Relaxed surfaces of Ti3N3Mg2O2 (I4/mmm)

Miller indices refer to the conventional cell with roughly a = 3.0 Å, c = 21.4 Å. A slab's termination, or an adsorbate's site, needn't be the most stable one. Unless it was free, the lattice is the bulk crystal's, which may come from another functional.

A (001) slab (2 Mg, 3 N, 2 O and 3 Ti atoms), relaxed in r2SCAN with the first 2 atoms held:
10
Lattice="2.9768 0 0 0 2.9768 0 0 0 23.2568" pbc="T T F"
Ti 1.488 1.488 11.535
N 0 0 11.663
N 0 0 7.319
Ti 1.488 1.488 7.513
Ti 0 0 9.52
N 1.488 1.488 9.491
Mg 0 0 13.801
O 1.488 1.488 13.794
O 0 0 15.922
Mg 1.488 1.488 15.877

A (001) slab (2 Mg, 3 N, 2 O and 3 Ti atoms), relaxed in r2SCAN:
10
Lattice="2.9768 0 0 0 2.9768 0 0 0 23.2919" pbc="T T F"
O 1.488 1.488 7.328
Mg 0 0 7.37
N 0 0 9.489
Ti 1.488 1.488 9.613
Ti 0 0 11.646
N 1.488 1.488 11.646
Ti 1.488 1.488 13.679
N 0 0 13.803
Mg 0 0 15.922
O 1.488 1.488 15.964
